Relaxed structures from a DFT study of perovskite SrTiO3 with 2 Y for Ti and 1 O vacancy in 8 formula units; lowest arrangement found, stress-free

They can include metastable forms, forms that only their symmetry keeps from distorting, and reference structures, such as a clean host or a free molecule. Many lattices were held, and may come from another functional. Learned potentials proposed many of the starting structures, and made any amorphous part.

A crystal, started in the perovskite structure (23 O, 8 Sr, 6 Ti and 2 Y atoms), relaxed in PBEsol with the lattice free:
39
Lattice="7.9563 0.0072 -0.0164 0.0072 7.9449 -0.0157 -0.0165 -0.0159 8.1085" pbc="T T T"
O 6.32 6.061 0.006
O 5.664 1.748 0.058
O 2.39 1.823 0.113
Sr 4.22 3.948 0.06
Sr 0.05 4.099 0.076
O 1.811 5.962 0.124
Sr 4.172 7.714 0.154
Sr 0.024 7.855 0.372
O 4.122 5.726 1.749
Ti 2.114 1.998 1.947
O 6.313 4.032 1.851
O 1.905 3.827 1.96
Ti 2.036 5.992 2.118
O 2.306 7.847 2.072
Y 5.975 1.947 2.232
Ti 5.909 5.848 2.216
O 5.941 7.742 2.186
O 0.311 1.687 2.354
O 0.155 6.045 2.355
O 3.788 2.033 2.785
O 2.457 5.761 3.915
Sr 0.011 4.028 4.015
O 5.787 5.72 4.05
Sr 7.808 7.843 4.162
Sr 4.058 7.859 4.192
O 6.275 2.053 4.399
Sr 4.109 3.891 4.42
O 1.92 0.183 5.597
O 1.883 3.614 5.772
O 7.849 5.805 5.754
O 3.937 1.902 6.015
O 5.979 7.831 6.02
Y 2.008 5.919 6.068
Ti 6.181 1.966 6.321
Ti 6.053 5.983 6.277
Ti 2.142 1.874 6.362
O 6.03 3.846 6.404
O 4.149 5.784 6.385
O 0.033 1.82 6.718

A crystal, started in the perovskite structure (23 O, 8 Sr, 6 Ti and 2 Y atoms), relaxed in r2SCAN+rVV10 with the lattice free:
39
Lattice="7.9733 0.0065 -0.0133 0.0065 7.974 -0.0123 -0.0133 -0.0125 8.1121" pbc="T T T"
O 6.317 6.063 0.017
O 2.386 1.824 0.114
O 5.687 1.767 0.055
Sr 4.213 3.971 0.068
Sr 0.048 4.104 0.087
O 1.835 5.977 0.136
Sr 4.177 7.75 0.149
Sr 0.016 7.883 0.34
O 4.129 5.755 1.78
O 6.305 4.048 1.883
Ti 2.116 2.003 1.951
O 1.924 3.835 1.967
Ti 2.038 6.017 2.121
O 2.294 7.875 2.09
Y 5.991 1.95 2.23
Ti 5.928 5.875 2.219
O 5.958 7.769 2.183
O 0.152 6.055 2.343
O 0.311 1.708 2.351
O 3.792 2.029 2.779
O 2.438 5.784 3.922
Sr 0.008 4.038 4.036
O 5.817 5.761 4.063
Sr 4.079 7.883 4.2
Sr 7.841 7.868 4.163
O 6.281 2.043 4.402
Sr 4.118 3.918 4.391
O 1.932 0.188 5.616
O 1.902 3.631 5.788
O 7.872 5.834 5.792
O 3.949 1.911 6.019
Y 2.019 5.94 6.078
O 6.006 7.859 6.055
Ti 6.191 1.98 6.316
Ti 6.069 6.003 6.284
Ti 2.152 1.885 6.365
O 6.045 3.863 6.391
O 4.165 5.82 6.38
O 0.035 1.842 6.699

A crystal, started in the perovskite structure (23 O, 8 Sr, 6 Ti and 2 Y atoms), relaxed in LDA with the lattice free:
39
Lattice="7.8631 0.0102 -0.0137 0.0102 7.8562 -0.0156 -0.0137 -0.0157 8.0385" pbc="T T T"
O 6.254 5.998 0.015
O 5.594 1.733 0.062
O 2.37 1.801 0.116
Sr 4.158 3.898 0.061
Sr 0.059 4.042 0.065
O 1.784 5.913 0.123
Sr 4.123 7.625 0.147
Sr 0.024 7.773 0.382
O 4.067 5.665 1.727
O 6.25 3.991 1.82
Ti 2.093 1.955 1.939
O 1.883 3.798 1.935
Ti 2.025 5.902 2.097
O 2.281 7.775 2.057
Y 5.896 1.935 2.218
Ti 5.855 5.785 2.192
O 5.871 7.663 2.16
O 0.3 1.679 2.349
O 0.145 5.979 2.339
O 3.741 2.02 2.79
O 2.444 5.696 3.881
Sr 0.026 3.972 3.967
O 5.718 5.666 4.021
Sr 7.716 7.757 4.122
Sr 4.021 7.767 4.156
O 6.204 2.044 4.366
Sr 4.073 3.848 4.402
O 1.898 0.185 5.524
O 1.87 3.582 5.724
O 7.759 5.734 5.684
O 3.908 1.876 5.974
Y 1.985 5.863 6.014
O 5.92 7.755 5.973
Ti 5.99 5.902 6.225
Ti 2.107 1.851 6.309
Ti 6.097 1.93 6.268
O 4.103 5.724 6.34
O 5.959 3.814 6.351
O 0.048 1.798 6.668
